Relaxed crystal structures

Pd8Se (I4/mmm), relaxed in r2SCAN+rVV10:
{"group": "I4/mmm", "cell": {"a": 8.289, "c": 3.916}, "sites": [["Pd", "8h", 0.3325, 0.3325, 0], ["Pd", "8i", 0.3336, 0, 0], ["Se", "2a", 0, 0, 0]]}

Pd2Se (Pnma), relaxed in r2SCAN+rVV10:
{"group": "Pnma", "cell": {"a": 11.261, "b": 3.785, "c": 9.212}, "sites": [["Pd", "4c", 0.0156, 0.25, 0.1315], ["Pd", "4c", 0.135, 0.25, 0.4046], ["Pd", "4c", 0.1747, 0.25, 0.848], ["Pd", "4c", 0.2818, 0.25, 0.1418], ["Se", "4c", 0.0192, 0.25, 0.6554], ["Se", "4c", 0.3358, 0.25, 0.5372]]}

Pd3Se2 (R32), relaxed in r2SCAN+rVV10:
{"group": "R32", "cell": {"a": 6.427, "c": 7.797}, "sites": [["Pd", "9d", 0.25, 0, 0], ["Se", "6c", 0, 0, 0.2554]]}

Pd4Se (P-421c), relaxed in r2SCAN+rVV10:
{"group": "P-42_1c", "cell": {"a": 5.247, "c": 5.659}, "sites": [["Pd", "8e", 0.1284, 0.2684, 0.3448], ["Se", "2a", 0, 0, 0]]}

Pd7Se4 (P21212), relaxed in r2SCAN+rVV10:
{"group": "P2_12_12", "cell": {"a": 6.962, "b": 10.257, "c": 5.324}, "sites": [["Pd", "2a", 0, 0, 0.1767], ["Pd", "4c", 0.0855, 0.2264, 0.494], ["Pd", "4c", 0.128, 0.6326, 0.8378], ["Pd", "4c", 0.1879, 0.417, 0.1486], ["Se", "2a", 0, 0, 0.6714], ["Se", "2b", 0, 0.5, 0.501], ["Se", "4c", 0.1757, 0.78, 0.1838]]}

Pd7Se2 (P21/c), relaxed in r2SCAN+rVV10:
{"group": "P2_1/c", "cell": {"a": 5.563, "b": 5.353, "c": 9.428, "beta": 93.67}, "sites": [["Pd", "2a", 0, 0, 0], ["Pd", "4e", 0.0717, 0.1554, 0.2928], ["Pd", "4e", 0.2945, 0.082, 0.5743], ["Pd", "4e", 0.469, 0.6001, 0.6489], ["Se", "4e", 0.2741, 0.7286, 0.8786]]}

Pd6Se (Pnma), relaxed in r2SCAN+rVV10:
{"group": "Pnma", "cell": {"a": 9.686, "b": 8.785, "c": 5.163}, "sites": [["Pd", "4c", 0.0072, 0.25, 0.1923], ["Pd", "4c", 0.2755, 0.25, 0.97], ["Pd", "8d", 0.0222, 0.5705, 0.2511], ["Pd", "8d", 0.2261, 0.5584, 0.8794], ["Se", "4c", 0.1404, 0.25, 0.587]]}
